Relaxed structures: P63/mmc Dy(0001) on P6/mmm TaB2(10-11)

9 cells of Dy(0001) on 8 of TaB2(10-11), with [1-100] along [1-210]; the film is strained by +4.4% and −1.7% in the plane and −0.9% along its normal. The learned potential PET-MAD placed the film on the substrate, for up to three pairs of terminations. DFT then relaxed up to 6 Å on each side of the interface, with the rest of the substrate held and the rest of the film rigid, and the same atoms of each slab alone.

The interface (B96Dy45Ta48), relaxed in r2SCAN+rVV10:
189
Lattice="-6.1639 0 0 3.082 -17.0093 0 0 0 38.4" pbc="T T F"
B -3.08 -15.171 6.94
B 0.002 -15.171 6.94
B -1.539 -10.919 6.94
B 1.543 -10.919 6.94
B -3.08 -6.666 6.94
B 0.002 -6.666 6.94
B -4.621 -2.414 6.94
B -1.539 -2.414 6.94
B -1.54 -14.518 7.215
B 1.542 -14.518 7.215
B -3.081 -10.266 7.215
B 0.001 -10.266 7.215
B -4.622 -6.013 7.215
B -1.54 -6.013 7.215
B -3.081 -1.761 7.215
B 0.001 -1.761 7.215
Ta -1.54 -16.951 7.346
Ta 1.542 -16.951 7.346
Ta -3.081 -12.699 7.346
Ta 0.001 -12.699 7.346
Ta -4.622 -8.447 7.346
Ta -1.54 -8.447 7.346
Ta -3.081 -4.194 7.346
Ta 0.001 -4.194 7.346
B -1.54 -13.423 8.981
B 1.542 -13.423 8.981
B -3.081 -9.17 8.981
B 0.001 -9.17 8.981
B -4.622 -4.918 8.981
B -1.54 -4.918 8.981
B -3.081 -0.666 8.981
B 0.001 -0.666 8.981
Ta -3.08 -15.238 9.337
Ta 0.002 -15.238 9.337
Ta -1.54 -10.986 9.337
Ta 1.542 -10.986 9.337
Ta -3.08 -6.734 9.337
Ta 0.001 -6.734 9.337
Ta -4.622 -2.481 9.337
Ta -1.54 -2.481 9.337
B -3.082 -12.832 9.66
B 0 -12.832 9.66
B -1.541 -8.58 9.66
B 1.541 -8.58 9.66
B -3.082 -4.327 9.66
B 0 -4.327 9.66
B -4.623 -0.075 9.66
B -1.541 -0.075 9.66
B -1.541 -15.937 11.051
B 1.541 -15.937 11.051
B -3.082 -11.684 11.051
B 0 -11.684 11.051
B -4.623 -7.432 11.051
B -1.541 -7.432 11.051
B -3.082 -3.18 11.051
B 0 -3.18 11.051
Ta -1.541 -13.528 11.393
Ta 1.541 -13.528 11.393
Ta -3.082 -9.275 11.393
Ta 0 -9.275 11.393
Ta -4.623 -5.023 11.393
Ta -1.541 -5.023 11.393
Ta -3.082 -0.771 11.393
Ta 0 -0.771 11.393
B -3.082 -15.377 11.742
B 0 -15.377 11.742
B -1.541 -11.125 11.742
B 1.541 -11.125 11.742
B -3.082 -6.873 11.742
B 0 -6.873 11.742
B -4.623 -2.62 11.742
B -1.541 -2.62 11.742
B -3.082 -14.261 13.127
B 0 -14.261 13.127
B -1.541 -10.008 13.127
B 1.541 -10.008 13.127
B -3.082 -5.756 13.127
B 0 -5.756 13.127
B -4.623 -1.504 13.127
B -1.541 -1.504 13.127
Ta -1.539 -16.091 13.459
Ta 1.538 -16.093 13.46
Ta -3.079 -11.84 13.458
Ta -0.003 -11.837 13.457
Ta -4.622 -7.588 13.47
Ta -1.539 -7.585 13.469
Ta -3.086 -3.339 13.474
Ta -0.001 -3.339 13.472
B -1.537 -13.692 13.816
B 1.541 -13.692 13.816
B -3.077 -9.44 13.833
B -0.001 -9.439 13.829
B -4.621 -5.194 13.842
B -1.534 -5.188 13.831
B -3.083 -0.939 13.824
B 0.001 -0.941 13.821
B -3.084 -16.794 15.193
B 0.001 -16.803 15.206
B -1.544 -12.549 15.195
B 1.538 -12.541 15.189
B -3.068 -8.292 15.223
B 0.008 -8.295 15.223
B -4.628 -4.044 15.236
B -1.543 -4.041 15.227
Ta -3.082 -14.402 15.527
Ta 1.543 -10.157 15.545
Ta -1.546 -1.636 15.546
Ta 0.002 -14.397 15.557
Ta -1.535 -10.149 15.578
Ta -3.067 -5.899 15.568
Ta 0.007 -5.895 15.582
Ta -4.631 -1.64 15.568
B -1.532 -16.223 15.886
B 1.538 -16.212 15.873
B -3.081 -11.962 15.873
B -0.01 -11.974 15.886
B -4.604 -7.715 15.908
B -1.523 -7.72 15.919
B -3.095 -3.461 15.911
B 0 -3.46 15.907
B -1.523 -15.09 17.361
B 1.544 -15.072 17.371
B -0.021 -10.867 17.404
B -3.086 -10.843 17.388
B -4.588 -6.593 17.419
B -3.111 -2.324 17.389
B -0.016 -2.303 17.407
Ta -3.098 -16.887 17.499
Ta 0.029 -16.914 17.538
Ta -1.578 -12.69 17.509
Ta 1.553 -12.668 17.499
Ta 0.044 -8.443 17.532
B -1.506 -6.605 17.544
Ta -1.542 -4.133 17.541
Ta -3.063 -8.44 17.559
Ta -4.651 -4.165 17.591
B -3.059 -14.512 17.931
B 1.52 -10.291 17.949
B 0.003 -14.485 18.034
B -3.046 -5.98 17.96
B -4.643 -1.715 18.011
B -1.578 -1.726 17.951
B -1.543 -10.28 18.11
B 0.046 -6.024 18.068
Dy -1.444 -15.644 19.974
Dy 1.698 -14.694 20.049
Dy -0.186 -11.815 20.029
Dy -3.304 -10.851 20.067
Dy -4.241 -6.755 20.074
Dy -3.251 -2.595 20.067
Dy -0.193 -1.632 20.096
Dy -1.209 -8.452 20.313
Dy -0.893 -5.008 20.401
Dy 1.557 -8.733 22.944
Dy -4.543 -4.774 22.922
Dy 1.591 -16.321 23.004
Dy -1.481 -14.209 22.986
Dy 1.593 -12.497 23.053
Dy -1.479 -10.52 23.112
Dy -1.531 -6.75 23.123
Dy -1.459 -2.96 23.137
Dy -4.553 -0.995 23.052
Dy -0.521 -16.205 25.795
Dy 2.561 -14.315 25.795
Dy -0.521 -12.425 25.795
Dy -3.603 -10.535 25.795
Dy -0.521 -8.645 25.795
Dy -3.603 -6.755 25.795
Dy -0.521 -4.865 25.795
Dy -3.603 -2.975 25.795
Dy -0.521 -1.085 25.795
Dy 1.607 -16.209 28.634
Dy -1.475 -14.319 28.634
Dy 1.607 -12.429 28.634
Dy -1.475 -10.539 28.634
Dy -4.557 -8.649 28.634
Dy -1.475 -6.759 28.634
Dy -4.557 -4.869 28.634
Dy -1.475 -2.979 28.634
Dy -4.557 -1.089 28.634
Dy -0.528 -16.219 31.349
Dy 2.554 -14.329 31.349
Dy -0.528 -12.439 31.349
Dy -3.61 -10.549 31.349
Dy -0.528 -8.659 31.349
Dy -3.61 -6.769 31.349
Dy -0.528 -4.879 31.349
Dy -3.61 -2.99 31.349
Dy -0.528 -1.1 31.349

The strained slab of P63/mmc Dy(0001) alone (Dy45), relaxed in r2SCAN+rVV10:
45
Lattice="-6.1639 0 0 3.082 -17.0093 0 0 0 25.6" pbc="T T F"
Dy -0.548 -16.238 7.316
Dy 2.534 -14.347 7.312
Dy -0.548 -12.457 7.317
Dy -3.63 -10.567 7.314
Dy -0.548 -8.677 7.313
Dy -3.632 -6.788 7.319
Dy -0.548 -4.896 7.314
Dy -3.63 -3.006 7.314
Dy -0.546 -1.118 7.316
Dy 1.604 -16.234 10.012
Dy -1.478 -14.345 10.012
Dy 1.605 -12.455 10.013
Dy -1.478 -10.565 10.013
Dy -4.56 -8.676 10.013
Dy -1.477 -6.785 10.013
Dy -4.56 -4.894 10.013
Dy -1.478 -3.005 10.013
Dy -4.56 -1.115 10.014
Dy -0.521 -16.23 12.809
Dy 2.561 -14.34 12.809
Dy -0.521 -12.45 12.809
Dy -3.603 -10.56 12.809
Dy -0.521 -8.671 12.809
Dy -3.603 -6.781 12.809
Dy -0.521 -4.891 12.809
Dy -3.603 -3.001 12.809
Dy -0.521 -1.111 12.809
Dy 1.607 -16.234 15.648
Dy -1.475 -14.344 15.648
Dy 1.607 -12.454 15.648
Dy -1.475 -10.565 15.648
Dy -4.557 -8.675 15.648
Dy -1.475 -6.785 15.648
Dy -4.557 -4.895 15.648
Dy -1.475 -3.005 15.648
Dy -4.557 -1.115 15.648
Dy -0.528 -16.245 18.362
Dy 2.554 -14.355 18.362
Dy -0.528 -12.465 18.362
Dy -3.61 -10.575 18.362
Dy -0.528 -8.685 18.362
Dy -3.61 -6.795 18.362
Dy -0.528 -4.905 18.362
Dy -3.61 -3.015 18.362
Dy -0.528 -1.125 18.362
